Relaxed surfaces of Sr4B4N4NiPd3 (Pccm)

Miller indices refer to the conventional cell with roughly a = 7.8 Å, b = 10.9 Å, c = 5.4 Å. A slab's termination, or an adsorbate's site, needn't be the most stable one. Unless it was free, the lattice is the bulk crystal's, which may come from another functional.

A (100) slab (16 B, 16 N, 4 Ni, 12 Pd and 16 Sr atoms), relaxed in r2SCAN:
64
Lattice="5.433 0 0 0 10.8644 0 0 0 28.4039" pbc="T T F"
Sr 0 1.345 7.689
Sr 2.716 4.048 7.701
N 0 4.075 7.726
Sr 0 6.816 7.701
N 2.716 6.79 7.726
Sr 2.716 9.52 7.689
N 2.716 1.315 7.772
N 0 9.55 7.772
B 2.716 1.216 9.136
B 0 4.043 9.084
B 2.716 6.822 9.084
B 0 9.648 9.136
Ni 1.358 0 10.307
Ni 4.075 0 10.307
Pd 1.358 2.653 10.298
Pd 4.075 2.653 10.298
Pd 1.358 5.432 10.297
Pd 4.075 5.432 10.297
Pd 1.358 8.211 10.298
Pd 4.075 8.211 10.298
B 0 1.22 11.493
B 2.716 4.043 11.526
B 0 6.821 11.526
B 2.716 9.644 11.493
N 0 1.326 12.858
Sr 2.716 1.349 12.907
Sr 0 4.054 12.894
N 2.716 4.07 12.887
N 0 6.794 12.887
Sr 2.716 6.81 12.894
Sr 0 9.516 12.907
N 2.716 9.539 12.858
Sr 0 1.349 15.497
N 2.716 1.326 15.546
N 0 4.07 15.517
Sr 2.716 4.054 15.51
Sr 0 6.81 15.51
N 2.716 6.794 15.517
N 0 9.539 15.546
Sr 2.716 9.516 15.497
B 2.716 1.22 16.911
B 0 4.043 16.878
B 2.716 6.821 16.878
B 0 9.644 16.911
Ni 1.358 0 18.097
Ni 4.075 0 18.097
Pd 1.358 2.653 18.106
Pd 4.075 2.653 18.106
Pd 1.358 5.432 18.107
Pd 4.075 5.432 18.107
Pd 1.358 8.211 18.106
Pd 4.075 8.211 18.106
B 0 1.216 19.268
B 2.716 4.043 19.32
B 0 6.822 19.32
B 2.716 9.648 19.268
N 0 1.315 20.632
N 2.716 9.55 20.632
Sr 2.716 1.345 20.715
Sr 0 4.048 20.702
N 2.716 4.075 20.678
N 0 6.79 20.678
Sr 2.716 6.816 20.702
Sr 0 9.52 20.715

A (100) slab with B2N2NiPd3Sr4 beyond the crystal's formula (30 B, 30 N, 8 Ni, 24 Pd and 32 Sr atoms), relaxed in r2SCAN:
124
Lattice="10.8644 0 0 0 10.866 0 0 0 28.4039" pbc="T T F"
Sr 1.281 0 7.736
Sr 6.935 0 7.72
N 6.787 2.709 7.75
Sr 9.528 2.728 7.705
Sr 4.052 2.803 7.726
Sr 1.341 5.433 7.704
Sr 6.83 5.433 7.715
Sr 4.052 8.063 7.726
Sr 9.528 8.138 7.705
N 6.787 8.157 7.75
N 9.563 0 7.814
N 1.321 2.712 7.802
N 4.075 5.433 7.76
N 9.552 5.433 7.78
N 1.321 8.154 7.802
B 6.801 2.693 9.111
B 4.051 5.433 9.127
B 9.652 5.433 9.144
B 6.801 8.172 9.111
B 9.647 0 9.19
B 1.243 2.702 9.169
B 1.243 8.164 9.169
Pd 2.649 1.359 10.319
Pd 5.432 1.357 10.303
Pd 8.217 1.362 10.308
Ni 10.863 1.366 10.318
Ni 0 4.08 10.318
Pd 2.653 4.079 10.307
Pd 5.437 4.077 10.306
Pd 8.215 4.076 10.306
Ni 0 6.786 10.318
Pd 2.653 6.787 10.307
Pd 5.437 6.789 10.306
Pd 8.215 6.79 10.306
Pd 2.649 9.507 10.319
Pd 5.432 9.509 10.303
Pd 8.217 9.504 10.308
Ni 10.863 9.5 10.318
B 1.275 0 11.48
B 6.768 0 11.506
B 4.055 2.663 11.515
B 9.646 2.722 11.494
B 1.22 5.433 11.496
B 6.824 5.433 11.528
B 9.646 8.144 11.494
B 4.055 8.203 11.515
N 1.309 0 12.853
Sr 4.053 0 12.911
N 6.799 0 12.871
Sr 9.518 0 12.909
Sr 1.358 2.709 12.906
N 4.072 2.719 12.879
Sr 6.801 2.708 12.894
N 9.54 2.716 12.859
N 1.326 5.433 12.861
Sr 4.056 5.433 12.895
N 6.795 5.433 12.888
Sr 9.514 5.433 12.917
N 4.072 8.147 12.879
Sr 1.358 8.157 12.906
Sr 6.801 8.158 12.894
N 9.54 8.15 12.859
Sr 1.347 0 15.495
N 4.065 0 15.533
Sr 6.811 0 15.493
N 1.324 2.716 15.545
Sr 4.063 2.708 15.51
N 6.793 2.719 15.525
Sr 9.507 2.709 15.498
Sr 1.35 5.433 15.487
N 4.069 5.433 15.516
Sr 6.808 5.433 15.509
N 9.538 5.433 15.543
N 6.793 8.147 15.525
N 1.324 8.15 15.545
Sr 4.063 8.158 15.51
Sr 9.507 8.157 15.498
N 9.555 0 15.551
B 4.097 0 16.898
B 9.589 0 16.924
B 1.219 2.722 16.91
B 6.81 2.663 16.889
B 4.041 5.433 16.876
B 9.644 5.433 16.908
B 1.219 8.144 16.91
B 6.81 8.203 16.889
Ni 0.002 1.366 18.085
Pd 2.647 1.362 18.096
Pd 5.432 1.357 18.101
Pd 8.215 1.359 18.085
Ni 0 4.08 18.086
Pd 2.65 4.076 18.098
Pd 5.427 4.077 18.098
Pd 8.211 4.079 18.097
Ni 0 6.786 18.086
Pd 2.65 6.79 18.098
Pd 5.427 6.789 18.098
Pd 8.211 6.787 18.097
Ni 0.002 9.5 18.085
Pd 2.647 9.504 18.096
Pd 5.432 9.509 18.101
Pd 8.215 9.507 18.085
B 1.217 0 19.214
B 9.622 2.702 19.234
B 9.622 8.164 19.234
B 4.063 2.693 19.293
B 1.213 5.433 19.26
B 6.813 5.433 19.277
B 4.063 8.172 19.293
N 1.302 0 20.589
N 9.544 2.712 20.602
N 1.312 5.433 20.624
N 6.789 5.433 20.644
N 9.544 8.154 20.602
Sr 3.93 0 20.684
Sr 9.584 0 20.668
Sr 1.336 2.728 20.698
N 4.077 2.709 20.654
Sr 6.813 2.803 20.678
Sr 4.035 5.433 20.689
Sr 9.523 5.433 20.7
Sr 1.336 8.138 20.698
Sr 6.813 8.063 20.678
N 4.077 8.157 20.654

A (100) slab with NiPd3Sr4 beyond the crystal's formula (28 B, 28 N, 8 Ni, 24 Pd and 32 Sr atoms), relaxed in r2SCAN:
120
Lattice="10.8644 0 0 0 10.866 0 0 0 28.4039" pbc="T T F"
Sr 1.329 5.448 7.725
Sr 9.534 8.135 7.723
N 9.555 0.003 7.84
N 1.31 2.713 7.842
Sr 9.602 2.725 7.772
Sr 3.923 2.811 7.775
N 4.078 5.427 7.783
N 9.541 5.426 7.802
Sr 6.825 5.53 7.76
Sr 4.039 8.053 7.759
N 1.322 8.157 7.8
N 6.786 8.155 7.781
Sr 6.942 10.772 7.773
Sr 1.262 10.857 7.771
B 9.624 0.013 9.221
B 1.241 2.703 9.223
B 4.069 5.416 9.154
B 9.628 5.422 9.171
B 1.235 8.162 9.169
B 6.795 8.168 9.153
Pd 2.652 1.348 10.329
Ni 0.001 1.356 10.333
Pd 5.432 1.36 10.305
Pd 8.213 1.368 10.327
Ni 0.005 4.091 10.329
Pd 2.652 4.08 10.326
Pd 5.444 4.071 10.312
Pd 8.221 4.08 10.323
Ni -0.001 6.793 10.325
Pd 2.647 6.786 10.318
Pd 5.432 6.792 10.321
Pd 8.215 6.797 10.319
Pd 2.641 9.504 10.321
Pd 5.419 9.513 10.308
Pd 8.213 9.502 10.325
Ni 10.859 9.491 10.33
B 6.76 0.05 11.499
B 4.106 2.666 11.506
B 9.598 2.722 11.476
B 1.217 5.44 11.5
B 6.815 5.385 11.518
B 9.646 8.145 11.505
B 4.047 8.2 11.511
B 1.267 10.859 11.481
N 9.557 2.716 12.849
Sr 4.063 0.009 12.907
Sr 9.508 0.008 12.907
Sr 1.36 2.708 12.902
N 4.072 2.716 12.873
Sr 6.803 2.708 12.904
N 1.325 5.436 12.864
Sr 4.066 5.422 12.895
N 6.794 5.437 12.882
Sr 9.506 5.427 12.916
N 4.068 8.148 12.875
N 9.537 8.149 12.868
Sr 1.355 8.156 12.921
Sr 6.798 8.16 12.898
N 1.309 10.863 12.854
N 6.795 10.864 12.866
N 4.07 0.002 15.538
N 1.327 2.717 15.535
Sr 4.067 2.706 15.506
N 6.797 2.718 15.529
Sr 9.509 2.709 15.483
Sr 1.359 5.439 15.488
N 4.071 5.429 15.522
Sr 6.799 5.444 15.509
N 9.54 5.43 15.54
N 6.792 8.149 15.531
Sr 4.062 8.158 15.5
Sr 9.505 8.158 15.502
Sr 1.357 10.858 15.497
Sr 6.802 10.857 15.497
N 9.555 0.003 15.55
N 1.307 8.15 15.555
B 9.597 0.007 16.923
B 1.218 2.721 16.899
B 6.817 2.666 16.893
B 9.647 5.426 16.904
B 4.049 5.481 16.886
B 1.267 8.144 16.927
B 6.758 8.2 16.898
B 4.105 10.816 16.905
Ni 0.006 1.375 18.074
Pd 2.651 1.363 18.079
Pd 5.445 1.353 18.096
Pd 8.224 1.362 18.083
Ni 0.001 4.073 18.079
Pd 2.649 4.069 18.084
Pd 5.432 4.074 18.083
Pd 8.217 4.08 18.086
Pd 2.644 6.786 18.081
Pd 5.42 6.795 18.092
Pd 8.212 6.786 18.078
Ni 10.86 6.775 18.075
Ni -0.001 9.51 18.071
Pd 2.651 9.498 18.077
Pd 5.433 9.506 18.098
Pd 8.212 9.518 18.075
B 9.63 2.704 19.235
B 1.236 5.444 19.232
B 6.795 5.45 19.25
B 9.623 8.163 19.181
B 1.241 10.853 19.183
B 4.07 2.698 19.251
Sr 9.602 0.009 20.633
Sr 3.922 0.094 20.631
N 4.078 2.711 20.623
N 9.542 2.709 20.604
Sr 6.826 2.813 20.645
Sr 4.039 5.336 20.644
N 1.323 5.44 20.602
N 6.786 5.439 20.621
Sr 1.262 8.141 20.632
Sr 6.942 8.055 20.629
N 9.555 8.153 20.562
N 1.309 10.863 20.564
Sr 1.33 2.731 20.68
Sr 9.535 5.418 20.679

A (100) slab with B4N2NiPd3Sr4 beyond the crystal's formula (32 B, 30 N, 8 Ni, 24 Pd and 32 Sr atoms), relaxed in r2SCAN:
126
Lattice="10.8644 0 0 0 10.866 0 0 0 28.4039" pbc="T T F"
Sr 6.672 0 7.648
Sr 9.494 2.821 7.635
Sr 1.349 5.433 7.629
Sr 9.494 8.045 7.635
Sr 1.366 0 7.706
N 4.036 0 7.742
N 1.307 2.732 7.744
Sr 4.023 2.732 7.68
N 6.756 2.722 7.718
N 4.049 5.433 7.718
Sr 6.769 5.433 7.67
N 9.513 5.433 7.741
N 1.307 8.134 7.744
Sr 4.023 8.134 7.68
N 6.756 8.144 7.718
B 4.015 0 9.107
B 1.191 2.739 9.105
B 6.817 2.723 9.076
B 4.021 5.433 9.078
B 9.675 5.433 9.106
B 1.191 8.127 9.105
B 6.817 8.143 9.076
B 9.73 0 9.664
Pd 8.214 1.363 10.231
Pd 8.214 9.503 10.231
Ni 0.021 1.424 10.293
Pd 2.655 1.364 10.302
Pd 5.428 1.361 10.289
Pd 2.635 4.076 10.292
Pd 5.419 4.077 10.29
Pd 8.203 4.079 10.286
Ni 10.858 4.107 10.303
Pd 2.635 6.79 10.292
Pd 5.419 6.789 10.29
Pd 8.203 6.787 10.286
Ni 10.858 6.759 10.303
Ni 0.021 9.442 10.293
Pd 2.655 9.502 10.302
Pd 5.428 9.505 10.289
B 1.223 0 11.488
B 6.823 0 11.483
B 4.038 2.729 11.524
B 9.673 2.753 11.496
B 1.207 5.433 11.518
B 6.822 5.433 11.519
B 4.038 8.137 11.524
B 9.673 8.113 11.496
N 6.791 0 12.848
N 1.34 0 12.852
Sr 4.058 0 12.903
Sr 9.515 0 12.9
Sr 1.349 2.721 12.928
N 4.071 2.712 12.886
Sr 6.816 2.715 12.89
N 9.526 2.72 12.86
N 1.336 5.433 12.879
Sr 4.054 5.433 12.901
N 6.788 5.433 12.88
Sr 9.509 5.433 12.914
Sr 1.349 8.144 12.928
N 9.526 8.146 12.86
N 4.071 8.154 12.886
Sr 6.816 8.151 12.89
Sr 1.349 0 15.504
Sr 6.806 0 15.501
N 1.339 2.72 15.544
Sr 4.049 2.715 15.514
N 6.793 2.712 15.518
Sr 9.516 2.721 15.476
Sr 1.356 5.433 15.49
N 4.077 5.433 15.524
Sr 6.81 5.433 15.503
N 9.528 5.433 15.525
N 1.339 8.146 15.544
Sr 9.516 8.144 15.476
Sr 4.049 8.151 15.514
N 6.793 8.154 15.518
N 4.073 0 15.556
N 9.525 0 15.552
B 4.042 0 16.921
B 9.642 0 16.916
B 6.827 2.729 16.88
B 1.191 2.753 16.908
B 4.043 5.433 16.885
B 9.657 5.433 16.886
B 1.191 8.113 16.908
B 6.827 8.137 16.88
Pd 5.437 1.361 18.115
Pd 8.21 1.364 18.102
Ni 10.844 1.424 18.111
Ni 0.007 4.107 18.101
Pd 2.661 4.079 18.118
Pd 5.446 4.077 18.113
Pd 8.229 4.076 18.112
Ni 0.007 6.759 18.101
Pd 2.661 6.787 18.118
Pd 5.446 6.789 18.113
Pd 8.229 6.79 18.112
Ni 10.844 9.442 18.111
Pd 5.437 9.505 18.115
Pd 8.21 9.502 18.102
Pd 2.65 1.363 18.173
Pd 2.65 9.503 18.173
B 1.135 0 18.74
B 6.849 0 19.297
B 4.048 2.723 19.327
B 9.674 2.739 19.299
B 1.19 5.433 19.298
B 6.843 5.433 19.326
B 4.048 8.143 19.327
B 9.674 8.127 19.299
N 6.828 0 20.662
Sr 9.499 0 20.698
N 4.108 2.722 20.686
Sr 6.842 2.732 20.724
N 9.558 2.732 20.66
N 1.352 5.433 20.663
Sr 4.095 5.433 20.734
N 6.815 5.433 20.686
N 4.108 8.144 20.686
Sr 6.842 8.134 20.724
N 9.558 8.134 20.66
Sr 4.192 0 20.756
Sr 1.371 2.821 20.769
Sr 9.516 5.433 20.775
Sr 1.371 8.045 20.769

A (100) slab with B2N2Ni2Pd6Sr8 beyond the crystal's formula (26 B, 26 N, 8 Ni, 24 Pd and 32 Sr atoms), relaxed in r2SCAN:
116
Lattice="10.8644 0 0 0 10.866 0 0 0 28.4039" pbc="T T F"
N 9.559 0.004 7.845
Sr 9.616 2.716 7.805
Sr 1.264 5.445 7.787
N 9.559 5.429 7.845
Sr 6.947 5.54 7.798
N 1.325 8.149 7.829
Sr 4.04 8.149 7.827
N 6.789 8.149 7.8
Sr 9.545 8.149 7.75
Sr 6.947 10.759 7.798
Sr 1.264 10.854 7.787
N 1.32 2.716 7.873
Sr 3.929 2.716 7.881
B 9.63 0.01 9.227
B 9.63 5.423 9.227
B 1.257 8.149 9.202
B 6.776 8.149 9.175
B 1.263 2.716 9.258
Ni 0.007 1.349 10.345
Pd 2.661 1.344 10.347
Pd 5.446 1.359 10.31
Pd 8.219 1.363 10.33
Ni 0.007 4.084 10.345
Pd 2.661 4.089 10.347
Pd 5.446 4.074 10.31
Pd 8.219 4.07 10.33
Pd 2.644 6.786 10.331
Pd 5.421 6.78 10.316
Pd 8.215 6.797 10.336
Ni 10.861 6.799 10.34
Pd 2.644 9.513 10.331
Pd 5.421 9.519 10.316
Pd 8.215 9.502 10.336
Ni 10.861 9.5 10.34
B 6.765 0.043 11.505
B 4.114 2.716 11.501
B 9.603 2.716 11.474
B 1.268 5.442 11.489
B 6.765 5.39 11.505
B 4.054 8.149 11.504
B 9.645 8.149 11.502
B 1.268 10.856 11.489
N 9.559 2.716 12.847
Sr 4.066 0.01 12.909
N 6.796 0 12.871
Sr 9.506 0.007 12.916
Sr 1.371 2.716 12.899
N 4.078 2.716 12.872
Sr 6.794 2.716 12.898
N 1.309 5.436 12.86
Sr 4.066 5.423 12.909
N 6.796 5.433 12.871
Sr 9.506 5.426 12.916
Sr 1.363 8.149 12.919
N 4.068 8.149 12.872
Sr 6.785 8.149 12.892
N 9.54 8.149 12.867
N 1.309 10.863 12.86
N 4.069 0 15.533
N 9.555 0.003 15.544
N 1.325 2.716 15.537
Sr 4.08 2.716 15.512
N 6.796 2.716 15.532
Sr 9.501 2.716 15.485
Sr 1.358 5.44 15.488
N 4.069 5.433 15.533
Sr 6.798 5.443 15.495
N 9.555 5.43 15.544
Sr 4.07 8.149 15.506
N 6.786 8.149 15.532
Sr 9.494 8.149 15.505
Sr 1.358 10.859 15.488
Sr 6.798 10.856 15.495
N 1.306 8.149 15.557
B 9.596 0.01 16.915
B 1.22 2.716 16.901
B 6.81 2.716 16.899
B 9.596 5.423 16.915
B 4.1 5.476 16.899
B 1.262 8.149 16.93
B 6.75 8.149 16.903
B 4.1 10.823 16.899
Pd 5.444 1.347 18.088
Ni 0.003 1.366 18.064
Pd 2.65 1.364 18.068
Pd 8.22 1.353 18.073
Ni 0.003 4.067 18.064
Pd 2.65 4.069 18.068
Pd 5.444 4.086 18.088
Pd 8.22 4.08 18.073
Pd 2.645 6.796 18.074
Pd 5.418 6.792 18.094
Pd 8.203 6.777 18.056
Ni 10.858 6.782 18.059
Pd 2.645 9.503 18.074
Pd 5.418 9.507 18.094
Pd 8.203 9.522 18.056
Ni 10.858 9.517 18.059
B 9.602 8.149 19.146
B 4.088 2.716 19.229
B 9.607 2.716 19.202
B 1.234 5.443 19.176
B 1.234 10.856 19.176
Sr 6.935 8.149 20.523
N 9.544 8.149 20.531
Sr 9.6 0.012 20.616
Sr 3.917 0.107 20.606
N 4.076 2.716 20.604
Sr 6.824 2.716 20.577
N 9.54 2.716 20.575
Sr 3.917 5.326 20.606
N 1.306 5.437 20.559
Sr 9.6 5.421 20.616
Sr 1.248 8.149 20.598
N 1.306 10.862 20.559
Sr 1.32 2.716 20.654

A (100) slab with NiPd3Sr4 beyond the crystal's formula (12 B, 12 N, 4 Ni, 12 Pd and 16 Sr atoms), relaxed in r2SCAN:
56
Lattice="5.433 0 0 0 10.8644 0 0 0 28.4039" pbc="T T F"
Sr 0 1.252 7.812
Sr 2.716 9.613 7.812
N 2.716 1.309 7.875
Sr 2.716 3.923 7.906
Sr 0 6.942 7.906
N 0 9.555 7.875
B 2.716 1.249 9.261
B 0 9.616 9.261
Pd 1.347 2.651 10.348
Pd 4.086 2.651 10.348
Pd 1.358 5.432 10.318
Pd 4.075 5.432 10.318
Pd 1.369 8.214 10.348
Pd 4.064 8.214 10.348
Ni 1.358 0 10.359
Ni 4.075 0 10.359
B 0 1.264 11.49
B 2.716 4.101 11.501
B 0 6.763 11.501
B 2.716 9.601 11.49
N 0 1.31 12.86
Sr 2.716 1.368 12.913
Sr 0 4.078 12.902
N 2.716 4.072 12.871
N 0 6.793 12.871
Sr 2.716 6.786 12.902
Sr 0 9.497 12.913
N 2.716 9.555 12.86
N 2.716 1.31 15.544
Sr 0 1.368 15.491
N 0 4.072 15.533
Sr 2.716 4.078 15.502
Sr 0 6.786 15.502
N 2.716 6.793 15.533
Sr 2.716 9.497 15.491
N 0 9.555 15.544
B 2.716 1.264 16.914
B 0 4.101 16.903
B 2.716 6.763 16.903
B 0 9.601 16.914
Ni 1.358 0 18.045
Ni 4.075 0 18.045
Pd 1.369 2.651 18.056
Pd 4.064 2.651 18.056
Pd 1.358 5.432 18.086
Pd 4.075 5.432 18.086
Pd 1.347 8.214 18.056
Pd 4.086 8.214 18.056
B 0 1.249 19.143
B 2.716 9.616 19.143
N 0 1.309 20.529
Sr 0 3.923 20.498
Sr 2.716 6.942 20.498
N 2.716 9.555 20.529
Sr 2.716 1.252 20.592
Sr 0 9.613 20.592
